Relaxed structures: PbTiO3/NaTa0.5Sb0.5O3 on LaAl0.5Ga0.5O3(001)

Each layer is strained to the substrate's lattice, and an alloy is one ordered cell. In a superlattice, the layers' middles were held while the interfaces relaxed.

Bulk NaTa0.5Sb0.5O3, strained in its (001) plane, started from a⁻a⁻c⁺ tilts (NaTa0.5Sb0.5O3), relaxed in r2SCAN:
{"group": "P2_1/c", "cell": {"a": 5.436, "b": 5.436, "c": 9.462, "beta": 125.05}, "sites": [["Na", "4e", 0.253, 0.0277, 0.7496], ["O", "4e", 0.1785, 0.0155, 0.2498], ["O", "4e", 0.2424, 0.7077, 0.036], ["O", "4e", 0.3293, 0.2073, 0.0368], ["Sb", "2a", 0, 0, 0], ["Ta", "2d", 0.5, 0, 0.5]]}

Bulk NaTa0.5Sb0.5O3, strained in its (001) plane, started from a⁻a⁻c⁻ tilts (NaTa0.5Sb0.5O3), relaxed in r2SCAN:
{"group": "P-1", "cell": {"a": 5.436, "b": 5.436, "c": 5.457, "alpha": 119.47, "beta": 119.87, "gamma": 90.0}, "sites": [["Na", "2i", 0.2553, 0.7505, 0.5004], ["O", "2i", 0.1764, 0.2651, 0.9403], ["O", "2i", 0.2655, 0.7649, 0.9412], ["O", "2i", 0.3108, 0.2501, 0.5005], ["Sb", "1e", 0.5, 0.5, 0], ["Ta", "1a", 0, 0, 0]]}

A superlattice of the two layers (11 Na, 72 O, 13 Pb, 5 Sb, 6 Ta and 13 Ti atoms), relaxed in r2SCAN:
120
Lattice="5.436 0 0 0 5.436 0 0.0044 -0.0019 47.4729" pbc="T T T"
Ta 5.43 5.39 0.035
O 3.876 1.172 0.136
Ti 2.671 2.67 0.104
O 4.274 3.861 0.146
Na 5.419 2.584 1.891
O 2.413 2.768 1.944
Na 2.719 5.3 1.884
O 0.333 0.074 1.958
O 3.823 1.096 3.611
O 4.328 3.822 3.61
Ta 2.722 2.71 3.887
Sb 5.426 5.429 3.891
O 1.59 4.302 4.148
O 1.113 1.585 4.151
Na 2.698 0.146 5.812
O 3.109 2.63 5.822
Na 0.019 2.865 5.811
O 5.047 5.343 5.816
O 1.129 1.591 7.461
O 1.598 4.307 7.467
Ta 0.002 0 7.746
Sb 2.72 2.718 7.746
O 3.841 1.129 8.025
O 4.31 3.845 8.031
O 0.389 0.084 9.684
Na 5.42 2.567 9.685
O 2.333 2.802 9.681
Na 2.738 5.285 9.68
O 3.848 1.127 11.334
O 4.317 3.847 11.34
Sb 0.002 0 11.619
Ta 2.72 2.718 11.619
O 1.124 1.589 11.898
O 1.593 4.309 11.904
Na 2.703 0.151 13.558
O 3.108 2.634 13.558
Na 0.021 2.869 13.553
O 5.051 5.352 13.554
O 1.124 1.593 15.202
O 1.601 4.311 15.239
Ta 5.429 0.005 15.489
Sb 2.721 2.715 15.486
O 3.825 1.112 15.74
O 4.319 3.833 15.771
O 0.332 0.12 17.431
Na 0.002 2.595 17.438
O 2.369 2.752 17.417
Na 2.716 5.302 17.415
O 4.314 3.848 19.129
O 3.82 1.109 19.16
Sb 0.003 0.008 19.372
Ta 2.71 2.723 19.369
O 1.613 4.342 19.49
O 1.083 1.633 19.626
O 2.936 2.735 21.333
O 5.231 5.333 21.333
Pb 2.744 0.063 21.53
Na 0.019 2.816 21.532
O 1.239 1.453 23.214
Ti 0.039 0.065 23.35
Ti 2.774 2.782 23.337
O 1.428 4.142 23.298
O 3.939 1.223 23.414
O 4.156 3.975 23.441
Pb 0.077 2.814 25.327
O 0.059 5.427 25.339
Pb 2.788 0.094 25.37
O 2.624 2.655 25.354
O 4.188 1.447 27.33
Ti 2.742 2.769 27.348
O 3.945 4.181 27.321
Ti 0.044 0.05 27.359
O 1.501 1.19 27.398
O 1.196 3.896 27.367
Pb 2.759 0.047 29.371
O 2.724 2.701 29.364
Pb 0.028 2.766 29.36
O 5.415 5.404 29.362
Ti 0.004 -0.001 31.368
O 3.928 1.205 31.368
O 1.21 1.512 31.368
Ti 2.722 2.717 31.368
O 4.235 3.923 31.368
O 1.517 4.23 31.368
O 0.004 -0.001 33.381
Pb 2.722 -0.001 33.381
Pb 0.005 2.717 33.381
O 2.723 2.717 33.381
Ti 0.004 -0.001 35.394
O 1.517 1.204 35.394
O 4.235 1.512 35.394
Ti 2.722 2.717 35.394
O 1.21 3.922 35.394
O 3.928 4.23 35.394
O 0.005 -0.001 37.407
Pb 2.723 -0.001 37.407
Pb 0.004 2.717 37.407
O 2.722 2.717 37.407
O 3.944 1.237 39.432
O 1.197 1.542 39.398
Ti 2.713 2.681 39.444
O 4.231 3.96 39.428
O 1.528 4.269 39.395
Ti 0.008 5.402 39.379
O 0.057 0.038 41.427
Pb 5.438 2.646 41.41
O 2.681 2.768 41.396
Pb 2.706 5.352 41.409
O 4.222 1.517 43.376
O 3.961 4.235 43.37
Ti 5.423 5.394 43.366
O 1.461 1.29 43.481
Ti 2.726 2.672 43.497
O 1.271 4.017 43.48
Pb 5.417 2.664 45.393
O 2.856 2.755 45.409
Pb 2.711 5.372 45.398
O 5.317 0.015 45.473
O 1.175 1.572 47.304
O 1.595 4.273 47.316
